Relaxed structures: I-4 ZnIn2Te4(100) on P63cm YInO3(10-10)

1 cell of ZnIn2Te4(100) on 1 of YInO3(10-10), with [010] along [1-210]; the film is strained by +2.0% and −1.0% in the plane and −0.3% along its normal. The learned potential PET-MAD placed the film on the substrate, for up to three pairs of terminations. DFT then relaxed up to 6 Å on each side of the interface, with the rest of the substrate held and the rest of the film rigid, and the same atoms of each slab alone.

The interface (40 In, 72 O, 32 Te, 24 Y and 8 Zn atoms), relaxed in r2SCAN+rVV10:
176
Lattice="6.2753 0 0 0 12.2627 0 0 0 60.48" pbc="T T F"
O 1.762 4.937 6.734
O 4.513 11.066 6.733
O 6.052 2.427 6.754
O 0.228 8.56 6.75
O 2.142 0.913 6.895
In 1.819 2.919 6.901
O 4.137 7.045 6.894
In 4.459 9.051 6.9
Y 6.236 0.172 7.003
Y 0.041 6.306 7.004
O 5.317 5.012 8.453
Y 3.147 5.759 8.528
O 0.959 11.144 8.453
Y 3.128 11.89 8.53
In 5.152 2.899 8.559
O 3.095 3.286 8.601
In 1.123 9.031 8.558
O 3.182 9.418 8.601
O 5.113 0.788 8.799
O 1.164 6.92 8.8
O 2.005 0.805 10.247
O 4.271 6.937 10.246
In 2.071 2.882 10.418
O 6.238 3.218 10.379
Y 6.274 5.733 10.448
In 4.205 9.013 10.417
O 0.038 9.351 10.379
Y 0.001 11.864 10.448
O 2.175 4.975 10.566
O 4.102 11.105 10.567
Y 3.138 0.061 12.221
O 5.413 0.8 12.221
O 3.138 2.484 12.221
In 5.23 2.879 12.221
O 5.056 4.981 12.221
Y 3.138 6.193 12.221
O 0.862 6.931 12.221
O 3.138 8.615 12.221
In 1.046 9.011 12.221
O 1.22 11.112 12.221
O 2.179 4.981 13.882
O 4.097 11.112 13.882
In 2.092 2.879 14.032
O 0 3.226 14.032
Y 0 5.758 14.032
In 4.184 9.011 14.032
O 0 9.357 14.032
Y 0 11.889 14.032
O 2 0.8 14.191
O 4.275 6.931 14.191
O 5.138 0.8 15.685
O 1.138 6.931 15.685
In 5.229 2.879 15.844
O 3.138 3.226 15.844
Y 3.138 5.758 15.844
In 1.046 9.011 15.844
O 3.138 9.357 15.844
Y 3.138 11.889 15.844
O 5.316 4.981 15.994
O 0.959 11.112 15.994
Y 0 0.061 17.655
O 2.275 0.8 17.655
O 0 2.484 17.655
In 2.092 2.879 17.655
O 1.918 4.981 17.655
Y 0 6.193 17.655
O 4 6.931 17.655
O 0 8.615 17.655
In 4.183 9.011 17.655
O 4.357 11.112 17.655
O 5.316 4.981 19.316
O 0.959 11.112 19.316
In 5.229 2.879 19.467
O 3.138 3.226 19.467
Y 3.138 5.758 19.467
In 1.046 9.011 19.467
O 3.138 9.357 19.467
Y 3.138 11.889 19.467
O 5.138 0.8 19.626
O 1.138 6.931 19.626
O 2 0.8 21.119
O 4.275 6.931 21.119
In 2.092 2.879 21.278
O 0 3.226 21.278
Y 0 5.758 21.278
In 4.184 9.011 21.278
O 0 9.357 21.278
Y 0 11.889 21.278
O 2.179 4.981 21.429
O 4.097 11.112 21.429
Y 3.136 0.073 23.046
O 5.411 0.805 23.082
O 3.117 2.482 23.102
In 5.22 2.881 23.085
O 5.065 4.981 23.102
Y 3.138 6.204 23.059
O 0.864 6.941 23.072
O 3.163 8.614 23.113
In 1.058 9.017 23.09
O 1.213 11.114 23.099
O 2.155 4.974 24.693
O 4.108 11.109 24.681
In 2.063 2.848 24.926
O 6.268 3.175 24.893
Y 0.02 5.777 24.933
In 4.216 8.979 24.944
O 0.006 9.338 24.894
O 1.995 0.749 25.046
Y 6.264 11.879 24.958
O 4.28 6.883 25.054
O 4.963 0.815 26.546
Y 3.163 5.656 26.536
O 1.324 7.009 26.454
Y 3.118 11.798 26.494
In 5.083 2.834 26.633
O 3.055 3.291 26.683
In 1.201 9.013 26.659
O 3.271 9.502 26.724
O 5.29 4.901 26.831
O 1.02 11.044 26.834
Te 4.496 7.854 28.638
Te 1.012 4.221 28.654
In 5.865 6.043 30.183
Zn 3.237 8.582 30.722
In 2.491 3.364 30.782
Te 4.548 10.613 31.738
Te 1.13 1.161 31.854
Te 1.451 7.266 32.033
Te 4.502 4.524 32.241
Zn 6.057 2.784 33.502
In 6.059 8.978 33.501
In 2.909 12.031 33.524
Te 1.419 4.453 34.813
Te 4.257 7.355 34.957
Te 4.687 1.223 35.129
Te 1.257 10.582 35.266
In 2.904 2.84 36.576
In 6.045 5.9 36.574
Zn 2.905 8.966 36.579
Te 4.557 10.584 37.88
Te 1.12 1.223 38.024
Te 1.55 7.354 38.195
Te 4.395 4.451 38.333
Zn 6.042 2.834 39.646
In 6.041 8.972 39.643
In 2.907 12.031 39.641
Te 1.419 4.453 40.946
Te 4.257 7.355 41.09
Te 4.687 1.223 41.262
Te 1.257 10.582 41.399
In 2.904 2.84 42.71
In 6.045 5.9 42.707
Zn 2.905 8.966 42.713
Te 4.557 10.584 44.013
Te 1.12 1.223 44.157
Te 1.55 7.354 44.329
Te 4.395 4.451 44.466
Zn 6.042 2.834 45.779
In 6.041 8.972 45.776
In 2.907 12.031 45.774
Te 1.419 4.453 47.08
Te 4.257 7.355 47.224
Te 4.687 1.223 47.396
Te 1.257 10.582 47.533
In 2.897 2.853 48.836
In 6.031 5.889 48.829
Zn 2.91 8.937 48.843
Te 4.42 10.67 50.166
Te 1.226 1.132 50.273
Te 1.548 7.316 50.487
Te 4.4 4.454 50.611
Zn 5.645 2.361 51.6
In 0.189 9.493 51.552
In 2.947 12.139 52.193
Te 4.578 1.452 53.688
Te 1.411 10.429 53.757

The strained slab of I-4 ZnIn2Te4(100) alone (16 In, 32 Te and 8 Zn atoms), relaxed in r2SCAN+rVV10:
56
Lattice="6.2753 0 0 0 12.2627 0 0 0 38.4" pbc="T T F"
Te 1.245 4.258 6.619
Te 4.352 7.581 6.683
In 5.991 5.996 8.14
In 2.492 3.36 8.819
Zn 3.268 8.463 8.769
Te 4.523 10.565 9.75
Te 1.119 1.175 9.877
Te 1.417 7.241 10.095
Te 4.541 4.522 10.199
Zn 6.026 2.778 11.533
In 6.027 8.966 11.53
In 2.898 12.002 11.537
Te 1.401 4.433 12.836
Te 4.24 7.335 12.98
Te 4.67 1.203 13.152
Te 1.239 10.562 13.289
In 2.886 2.821 14.599
In 6.027 5.88 14.597
Zn 2.887 8.946 14.602
Te 4.539 10.564 15.903
Te 1.102 1.203 16.047
Te 1.532 7.335 16.219
Te 4.377 4.431 16.356
Zn 6.025 2.814 17.669
In 6.024 8.952 17.666
In 2.889 12.011 17.664
Te 1.401 4.433 18.97
Te 4.24 7.335 19.114
Te 4.67 1.203 19.285
Te 1.239 10.562 19.423
In 2.886 2.821 20.733
In 6.027 5.88 20.731
Zn 2.887 8.946 20.736
Te 4.539 10.564 22.036
Te 1.102 1.203 22.18
Te 1.532 7.335 22.352
Te 4.377 4.431 22.489
Zn 6.025 2.814 23.803
In 6.024 8.952 23.8
In 2.889 12.011 23.797
Te 1.401 4.433 25.103
Te 4.24 7.335 25.247
Te 4.67 1.203 25.419
Te 1.239 10.562 25.556
In 2.879 2.833 26.86
In 6.013 5.869 26.852
Zn 2.892 8.917 26.866
Te 4.403 10.65 28.189
Te 1.208 1.112 28.296
Te 1.531 7.296 28.51
Te 4.382 4.435 28.634
Zn 5.627 2.341 29.623
In 0.171 9.474 29.576
In 2.93 12.119 30.216
Te 4.561 1.433 31.711
Te 1.393 10.41 31.78

The interface (40 In, 72 O, 32 Te, 24 Y and 8 Zn atoms), relaxed in r2SCAN+rVV10:
176
Lattice="6.2753 0 0 0 12.2627 0 0 0 60.48" pbc="T T F"
O 1.78 0.902 6.724
O 4.501 7.035 6.722
O 6.059 3.372 6.779
O 0.222 9.507 6.778
In 1.829 2.915 6.933
O 2.108 4.929 6.949
In 4.45 9.046 6.931
O 4.168 11.06 6.947
Y 6.204 5.663 7.021
Y 0.073 11.796 7.021
Y 3.153 0.065 8.563
O 5.403 0.773 8.608
O 3.108 2.478 8.635
In 5.172 2.873 8.587
Y 3.123 6.197 8.563
O 0.874 6.904 8.606
O 3.17 8.61 8.632
In 1.104 9.005 8.586
O 5.02 5.004 8.712
O 1.257 11.135 8.712
O 2.168 4.977 10.28
O 4.108 11.108 10.281
O 6.245 3.198 10.416
In 4.2 9.011 10.449
O 0.031 9.33 10.415
In 2.075 2.879 10.451
Y 6.27 5.757 10.485
Y 0.006 11.888 10.485
O 2.009 0.809 10.613
O 4.267 6.94 10.612
O 5.138 0.8 12.094
O 1.138 6.931 12.094
In 5.229 2.879 12.252
O 3.138 3.226 12.252
Y 3.138 5.758 12.252
In 1.046 9.011 12.252
O 3.138 9.357 12.252
Y 3.138 11.889 12.252
O 5.316 4.981 12.403
O 0.959 11.112 12.403
Y 0 0.061 14.064
O 2.275 0.8 14.064
O 0 2.484 14.064
In 2.092 2.879 14.064
O 1.918 4.981 14.064
Y 0 6.193 14.064
O 4 6.931 14.064
O 0 8.615 14.064
In 4.183 9.011 14.064
O 4.357 11.112 14.064
O 5.316 4.981 15.725
O 0.959 11.112 15.725
In 5.229 2.879 15.876
O 3.138 3.226 15.875
Y 3.138 5.758 15.875
In 1.046 9.011 15.876
O 3.138 9.357 15.875
Y 3.138 11.889 15.875
O 5.138 0.8 16.034
O 1.138 6.931 16.034
O 2 0.8 17.528
O 4.275 6.931 17.528
In 2.092 2.879 17.687
O 0 3.226 17.687
Y 0 5.758 17.687
In 4.184 9.011 17.687
O 0 9.357 17.687
Y 0 11.889 17.687
O 2.179 4.981 17.838
O 4.097 11.112 17.838
Y 3.138 0.061 19.499
O 5.413 0.8 19.499
O 3.138 2.484 19.499
In 5.23 2.879 19.499
O 5.056 4.981 19.499
Y 3.138 6.193 19.499
O 0.862 6.931 19.499
O 3.138 8.615 19.499
In 1.046 9.011 19.499
O 1.22 11.112 19.499
O 2.179 4.981 21.159
O 4.097 11.112 21.159
In 2.092 2.879 21.31
O 0 3.226 21.31
Y 0 5.758 21.31
In 4.184 9.011 21.31
O 0 9.357 21.31
Y 0 11.889 21.31
O 2 0.8 21.469
O 4.275 6.931 21.469
O 5.142 0.805 22.952
O 1.135 6.938 22.952
In 5.229 2.877 23.127
O 3.124 3.198 23.132
Y 3.138 5.755 23.086
In 1.051 9.012 23.118
O 3.154 9.334 23.139
Y 3.138 11.891 23.075
O 5.312 4.975 23.276
O 0.964 11.111 23.276
O 4.379 11.124 24.849
O 2.262 0.759 24.937
O 6.272 2.461 24.939
O 1.889 4.985 24.859
O 4.016 6.899 24.941
O 6.273 8.632 24.922
Y 0.004 0.051 24.996
In 2.068 2.863 24.954
Y 0.008 6.207 24.979
In 4.204 8.997 24.967
Y 3.193 11.816 26.531
O 5.296 4.941 26.607
Y 3.103 5.673 26.564
O 1.007 11.084 26.624
In 5.078 2.883 26.683
O 3.045 3.319 26.722
In 1.207 9.059 26.667
O 4.926 0.86 26.835
O 1.345 7.045 26.758
O 3.274 9.523 26.763
Te 0.996 4.178 28.659
Te 4.482 7.829 28.662
In 5.827 5.985 30.182
Zn 3.152 8.482 30.722
In 2.396 3.247 30.798
Te 4.454 10.528 31.748
Te 1.024 1.064 31.863
Te 1.383 7.179 32.066
Te 4.416 4.439 32.212
Zn 5.954 2.706 33.506
In 5.966 8.894 33.506
In 2.817 11.942 33.532
Te 1.326 4.367 34.818
Te 4.164 7.269 34.961
Te 4.594 1.138 35.133
Te 1.164 10.497 35.27
In 2.81 2.755 36.581
In 5.951 5.815 36.578
Zn 2.811 8.881 36.584
Te 4.463 10.499 37.884
Te 1.026 1.138 38.028
Te 1.456 7.269 38.2
Te 4.301 4.366 38.337
In 5.948 8.887 39.647
In 2.814 11.946 39.645
Zn 5.949 2.749 39.65
Te 1.326 4.367 40.951
Te 4.164 7.269 41.095
Te 4.594 1.138 41.267
Te 1.164 10.497 41.404
In 2.81 2.755 42.714
In 5.951 5.815 42.712
Zn 2.811 8.881 42.717
Te 4.463 10.499 44.018
Te 1.026 1.138 44.162
Te 1.456 7.269 44.333
Te 4.301 4.366 44.47
Zn 5.949 2.749 45.784
In 5.948 8.887 45.781
In 2.814 11.946 45.779
Te 1.326 4.367 47.084
Te 4.164 7.269 47.228
Te 4.594 1.138 47.4
Te 1.164 10.497 47.537
In 2.804 2.768 48.841
In 5.938 5.804 48.833
Zn 2.817 8.852 48.848
Te 4.327 10.585 50.17
Te 1.133 1.047 50.278
Te 1.455 7.231 50.491
Te 4.306 4.369 50.615
Zn 5.551 2.276 51.605
In 0.095 9.408 51.557
In 2.854 12.054 52.198
Te 4.485 1.367 53.692
Te 1.317 10.344 53.761

The interface (40 In, 72 O, 32 Te, 24 Y and 8 Zn atoms), relaxed in r2SCAN+rVV10:
176
Lattice="6.2753 0 0 0 12.2627 0 0 0 60.48" pbc="T T F"
O 5.228 4.878 6.7
O 1.048 11.01 6.699
O 2.921 3.334 6.772
O 3.358 9.468 6.769
In 4.972 2.863 6.918
In 1.307 8.996 6.918
O 4.954 0.848 6.96
Y 3.131 5.629 7.014
O 1.327 6.981 6.958
Y 3.145 11.763 7.014
O 2.01 0.744 8.455
O 4.266 6.876 8.452
In 2.024 2.843 8.573
O 6.24 3.187 8.634
Y 6.27 5.746 8.561
In 4.252 8.974 8.57
O 0.037 9.319 8.634
Y 0.005 11.876 8.561
O 2.148 4.976 8.835
O 4.128 11.107 8.835
O 5.41 0.811 10.437
O 3.102 2.491 10.402
In 5.206 2.884 10.445
O 5.061 4.984 10.415
O 0.866 6.943 10.436
O 3.176 8.622 10.4
In 1.071 9.016 10.445
O 1.215 11.115 10.417
Y 3.141 0.08 10.467
Y 3.135 6.211 10.467
O 2.179 4.981 12.09
O 4.097 11.112 12.09
In 2.092 2.879 12.241
O 0 3.226 12.241
Y 0 5.758 12.241
In 4.184 9.011 12.241
O 0 9.357 12.241
Y 0 11.889 12.241
O 2 0.8 12.4
O 4.275 6.931 12.4
O 5.138 0.8 13.894
O 1.138 6.931 13.894
In 5.229 2.879 14.052
O 3.138 3.226 14.053
Y 3.138 5.758 14.053
In 1.046 9.011 14.052
O 3.138 9.357 14.053
Y 3.138 11.889 14.053
O 5.316 4.981 14.203
O 0.959 11.112 14.203
Y 0 0.061 15.864
O 2.275 0.8 15.864
O 0 2.484 15.864
In 2.092 2.879 15.864
O 1.918 4.981 15.864
Y 0 6.193 15.864
O 4 6.931 15.864
O 0 8.615 15.864
In 4.183 9.011 15.864
O 4.357 11.112 15.864
O 5.316 4.981 17.525
O 0.959 11.112 17.525
In 5.229 2.879 17.676
O 3.138 3.226 17.675
Y 3.138 5.758 17.675
In 1.046 9.011 17.676
O 3.138 9.357 17.675
Y 3.138 11.889 17.675
O 5.138 0.8 17.834
O 1.138 6.931 17.834
O 2 0.8 19.328
O 4.275 6.931 19.328
In 2.092 2.879 19.487
O 0 3.226 19.487
Y 0 5.758 19.487
In 4.184 9.011 19.487
O 0 9.357 19.487
Y 0 11.889 19.487
O 2.179 4.981 19.638
O 4.097 11.112 19.638
Y 3.138 0.061 21.299
O 5.413 0.8 21.299
O 3.138 2.484 21.299
In 5.23 2.879 21.299
O 5.056 4.981 21.299
Y 3.138 6.193 21.299
O 0.862 6.931 21.299
O 3.138 8.615 21.299
In 1.046 9.011 21.299
O 1.22 11.112 21.299
O 4.104 11.106 22.949
O 2.177 4.979 22.955
In 2.086 2.885 23.117
O 6.256 3.23 23.123
Y 6.275 5.743 23.067
In 4.197 9.01 23.108
O 0.026 9.356 23.132
Y 0.003 11.88 23.078
O 2.007 0.808 23.267
O 4.272 6.934 23.267
O 5.117 0.798 24.722
O 1.151 6.926 24.715
In 5.189 2.901 24.939
O 3.122 3.296 24.929
O 3.153 9.388 24.912
Y 3.141 5.771 24.988
In 1.088 9.034 24.955
Y 3.149 11.877 24.968
O 5.314 5.019 25.052
O 0.967 11.148 25.056
Y 6.273 0.156 26.545
Y 0.026 6.285 26.507
O 2.202 0.896 26.629
O 4.116 7.02 26.637
O 6.182 2.466 26.701
In 1.931 2.947 26.672
O 0.148 8.544 26.748
In 4.359 9.037 26.659
O 4.501 11.055 26.699
O 1.772 4.974 26.775
Te 4.119 1.636 28.662
Te 1.334 10.282 28.691
In 2.676 12.118 30.217
Zn 0.01 9.609 30.748
In 5.519 2.561 30.811
Te 1.306 7.559 31.766
Te 4.157 4.752 31.884
Te 4.507 10.906 32.087
Te 1.267 1.386 32.243
Zn 2.812 3.118 33.53
In 2.819 9.188 33.528
In 5.947 6.141 33.552
Te 4.456 1.454 34.84
Te 1.02 10.815 34.984
Te 1.449 4.684 35.156
Te 4.294 7.588 35.293
In 2.807 0.007 36.601
In 5.941 3.067 36.603
Zn 5.942 9.204 36.606
Te 1.319 7.586 37.907
Te 4.157 4.684 38.051
Te 4.587 10.816 38.222
Te 1.157 1.456 38.36
Zn 2.804 3.073 39.673
In 5.945 6.139 39.668
In 2.803 9.198 39.67
Te 4.456 1.454 40.973
Te 1.02 10.815 41.117
Te 1.449 4.684 41.289
Te 4.294 7.588 41.426
In 2.807 0.007 42.734
In 5.941 3.067 42.737
Zn 5.942 9.204 42.74
Te 1.319 7.586 44.04
Te 4.157 4.684 44.184
Te 4.587 10.816 44.356
Te 1.157 1.456 44.493
Zn 2.804 3.073 45.806
In 5.945 6.139 45.801
In 2.803 9.198 45.803
Te 4.456 1.454 47.107
Te 1.02 10.815 47.251
Te 1.449 4.684 47.423
Te 4.294 7.588 47.56
In 2.793 0.018 48.856
In 5.934 3.054 48.863
Zn 5.947 9.233 48.87
Te 1.182 7.5 50.193
Te 4.264 4.775 50.3
Te 4.586 10.854 50.514
Te 1.162 1.453 50.638
Zn 2.407 3.546 51.627
In 3.226 8.676 51.579
In 5.985 6.031 52.22
Te 1.34 4.455 53.715
Te 4.448 7.74 53.784
